Relaxed structures: Pm-3m NdHg(100) on I4/mmm Bi2O2Te(112)

8 cells of NdHg(100) on 3 of Bi2O2Te(112), with [011] along [1-10]; the film is strained by +4.7% and −3.1% in the plane and −0.8% along its normal. The learned potential PET-MAD placed the film on the substrate, for up to three pairs of terminations. DFT then relaxed up to 6 Å on each side of the interface, with the rest of the substrate held and the rest of the film rigid, and the same atoms of each slab alone.

The interface (54 Bi, 32 Hg, 32 Nd, 54 O and 27 Te atoms), relaxed in r2SCAN+rVV10:
199
Lattice="5.6281 0 0 0 20.8315 0 0 0 50.4" pbc="T T F"
Bi 2.813 0.49 6.647
Bi 2.813 7.434 6.647
Bi 2.813 14.378 6.647
Te 5.622 2.127 6.903
Te 5.622 9.071 6.903
Te 5.622 16.015 6.903
O 1.483 5.734 7.081
O 4.141 5.734 7.081
O 1.483 12.678 7.081
O 4.141 12.678 7.081
O 1.483 19.622 7.081
O 4.141 19.622 7.081
Bi 2.811 4.105 7.778
Bi 2.811 11.049 7.778
Bi 2.811 17.993 7.778
Bi 5.626 6.269 8.61
Bi 5.626 13.213 8.61
Bi 5.626 20.157 8.61
Te 2.813 1.046 9.532
O 1.426 4.499 9.545
O 4.198 4.499 9.543
Te 2.813 7.99 9.532
O 1.426 11.443 9.545
O 4.198 11.443 9.543
Te 2.813 14.934 9.532
O 1.426 18.387 9.545
O 4.198 18.387 9.543
Bi -0.001 2.866 10.271
Bi -0.001 9.81 10.271
Bi -0.001 16.754 10.271
Bi 2.814 5.064 11.317
Bi 2.814 12.008 11.317
Bi 2.814 18.952 11.317
O 1.407 3.371 12.105
O 4.221 3.371 12.105
Te 0 6.843 12.105
O 1.407 10.314 12.105
O 4.221 10.314 12.105
Te 0 13.786 12.105
O 1.407 17.258 12.105
O 4.221 17.258 12.105
Te 0 20.73 12.105
Bi 2.814 1.677 12.894
Bi 2.814 8.621 12.894
Bi 2.814 15.565 12.894
Bi 0 3.924 13.89
Bi 0 10.868 13.89
Bi 0 17.812 13.89
O 1.407 2.23 14.678
O 4.221 2.23 14.678
Te 2.814 5.702 14.678
O 1.407 9.174 14.678
O 4.221 9.174 14.678
Te 2.814 12.646 14.678
O 1.407 16.118 14.678
O 4.221 16.118 14.678
Te 2.814 19.59 14.678
Bi 0 0.536 15.466
Bi 0 7.48 15.466
Bi 0 14.424 15.466
Bi 2.814 2.784 16.462
Bi 2.814 9.727 16.462
Bi 2.814 16.671 16.462
O 1.407 1.09 17.251
O 4.221 1.09 17.251
Te 0 4.562 17.251
O 1.407 8.034 17.251
O 4.221 8.034 17.251
Te 0 11.505 17.251
O 1.407 14.977 17.251
O 4.221 14.977 17.251
Te 0 18.449 17.251
Bi 2.814 6.34 18.039
Bi 2.814 13.284 18.039
Bi 2.814 20.228 18.039
Bi 0 1.643 19.035
Bi 0 8.587 19.035
Bi 0 15.531 19.035
Te 2.814 3.421 19.823
O 1.407 6.893 19.823
O 4.221 6.893 19.823
Te 2.814 10.365 19.823
O 1.407 13.837 19.823
O 4.221 13.837 19.823
Te 2.814 17.309 19.823
O 1.407 20.781 19.823
O 4.221 20.781 19.823
Bi 0 5.199 20.611
Bi 0 12.143 20.611
Bi 0 19.087 20.611
Bi 2.814 0.503 21.608
Bi 2.814 7.447 21.608
Bi 2.814 14.39 21.608
Te 0 2.281 22.396
O 1.407 5.753 22.396
O 4.221 5.753 22.396
Te 0 9.225 22.396
O 1.407 12.697 22.396
O 4.221 12.697 22.396
Te 0 16.169 22.396
O 1.407 19.64 22.396
O 4.221 19.64 22.396
Bi 2.798 4.056 23.216
Bi 2.784 10.997 23.236
Bi 2.867 17.916 23.232
Bi 5.619 6.37 24.096
Bi 5.611 13.31 24.105
Bi 0.023 20.239 24.088
Te 2.799 1.11 24.918
Te 2.785 8.023 24.924
O 1.364 4.644 24.96
O 4.201 4.656 24.999
O 1.418 11.575 25.01
O 4.252 11.596 25.02
Te 2.867 14.975 24.95
O 4.234 18.531 24.969
O 1.419 18.556 25.023
Bi 5.608 3.027 25.823
Bi 5.519 9.945 25.884
Bi 0.161 16.895 25.897
Bi 2.78 5.154 26.746
Bi 2.921 19.019 26.742
Bi 2.744 12.043 26.776
O 1.401 3.54 27.44
O 3.989 10.337 27.424
O 4.151 3.533 27.458
O 1.287 10.534 27.514
O 1.668 17.362 27.459
O 4.413 17.571 27.471
Bi 2.779 1.88 28.094
Bi 2.562 8.812 28.229
Te 5.379 6.796 28.318
Te 0.409 14.048 28.296
Bi 3.194 15.849 28.323
Te 5.442 0.164 28.393
Hg 5.268 3.365 29.804
Hg 0.639 16.765 29.957
Hg 1.982 5.743 30.06
Hg 3.839 13.315 30.207
Hg 3.957 18.858 30.21
Hg 1.346 11.044 30.275
Hg 4.823 8.86 30.358
Hg 1.804 0.477 30.565
Nd 1.137 13.875 31.549
Nd 4.672 5.854 31.627
Nd 4.545 0.766 31.771
Nd 1.867 8.47 32.013
Nd 3.885 16.274 31.967
Nd 1.94 3.316 32.055
Nd 4.205 11.107 32.248
Nd 1.409 18.756 32.162
Hg 4.581 3.315 33.827
Hg 1.487 0.688 33.933
Hg 1.431 5.885 33.868
Hg 4.567 8.36 33.874
Hg 1.403 11.133 33.904
Hg 4.401 13.756 33.929
Hg 1.287 16.175 33.904
Hg 4.306 18.959 33.884
Nd 4.338 0.674 35.758
Nd 1.524 3.278 35.758
Nd 4.338 5.882 35.758
Nd 1.524 8.486 35.758
Nd 4.338 11.09 35.758
Nd 1.524 13.694 35.758
Nd 4.338 16.298 35.758
Nd 1.524 18.902 35.758
Hg 1.524 0.674 37.642
Hg 4.338 3.278 37.642
Hg 1.524 5.882 37.642
Hg 4.338 8.486 37.642
Hg 1.524 11.09 37.642
Hg 4.338 13.694 37.642
Hg 1.524 16.298 37.642
Hg 4.338 18.902 37.642
Nd 4.338 0.671 39.596
Nd 1.524 3.275 39.596
Nd 4.338 5.879 39.596
Nd 1.524 8.483 39.596
Nd 4.338 11.087 39.596
Nd 1.524 13.691 39.596
Nd 4.338 16.295 39.596
Nd 1.524 18.899 39.596
Hg 1.526 0.667 41.697
Hg 4.34 3.271 41.697
Hg 1.526 5.875 41.697
Hg 4.34 8.479 41.697
Hg 1.526 11.083 41.697
Hg 4.34 13.687 41.697
Hg 1.526 16.291 41.697
Hg 4.34 18.895 41.697
Nd 4.34 0.663 43.49
Nd 1.526 3.267 43.49
Nd 4.34 5.871 43.49
Nd 1.526 8.475 43.49
Nd 4.34 11.079 43.49
Nd 1.526 13.683 43.49
Nd 4.34 16.287 43.49
Nd 1.526 18.891 43.49

The strained slab of Pm-3m NdHg(100) alone (32 Hg and 32 Nd atoms), relaxed in r2SCAN+rVV10:
64
Lattice="5.6281 0 0 0 20.8315 0 0 0 26.88" pbc="T T F"
Hg 1.493 0.674 6.947
Hg 4.345 3.279 6.948
Hg 1.493 5.881 6.947
Hg 4.349 8.486 6.947
Hg 1.498 11.09 6.948
Hg 4.354 13.693 6.947
Hg 1.498 16.297 6.948
Hg 4.35 18.901 6.947
Nd 4.319 0.674 8.689
Nd 1.518 3.278 8.69
Nd 4.319 5.882 8.69
Nd 1.522 8.486 8.689
Nd 4.325 11.09 8.689
Nd 1.527 13.694 8.691
Nd 4.326 16.297 8.689
Nd 1.522 18.902 8.69
Hg 1.493 0.676 10.6
Hg 4.343 3.279 10.6
Hg 1.495 5.884 10.6
Hg 4.345 8.488 10.6
Hg 1.496 11.091 10.6
Hg 4.348 13.695 10.6
Hg 1.495 16.3 10.6
Hg 4.344 18.903 10.599
Nd 4.324 0.676 12.487
Nd 1.51 3.28 12.487
Nd 4.324 5.884 12.487
Nd 1.51 8.488 12.487
Nd 4.324 11.092 12.487
Nd 1.51 13.696 12.487
Nd 4.324 16.3 12.487
Nd 1.51 18.904 12.487
Hg 1.51 0.676 14.372
Hg 4.324 3.28 14.372
Hg 1.51 5.884 14.372
Hg 4.324 8.488 14.372
Hg 1.51 11.092 14.372
Hg 4.324 13.696 14.372
Hg 1.51 16.3 14.372
Hg 4.324 18.904 14.372
Nd 4.324 0.674 16.325
Nd 1.509 3.278 16.325
Nd 4.324 5.881 16.325
Nd 1.509 8.485 16.325
Nd 4.324 11.089 16.325
Nd 1.509 13.693 16.325
Nd 4.324 16.297 16.325
Nd 1.509 18.901 16.325
Hg 1.512 0.67 18.426
Hg 4.326 3.274 18.426
Hg 1.512 5.878 18.426
Hg 4.326 8.481 18.426
Hg 1.512 11.085 18.426
Hg 4.326 13.689 18.426
Hg 1.512 16.293 18.426
Hg 4.326 18.897 18.426
Nd 4.325 0.665 20.22
Nd 1.512 3.269 20.22
Nd 4.325 5.873 20.22
Nd 1.512 8.477 20.22
Nd 4.325 11.081 20.22
Nd 1.512 13.685 20.22
Nd 4.325 16.289 20.22
Nd 1.512 18.893 20.22
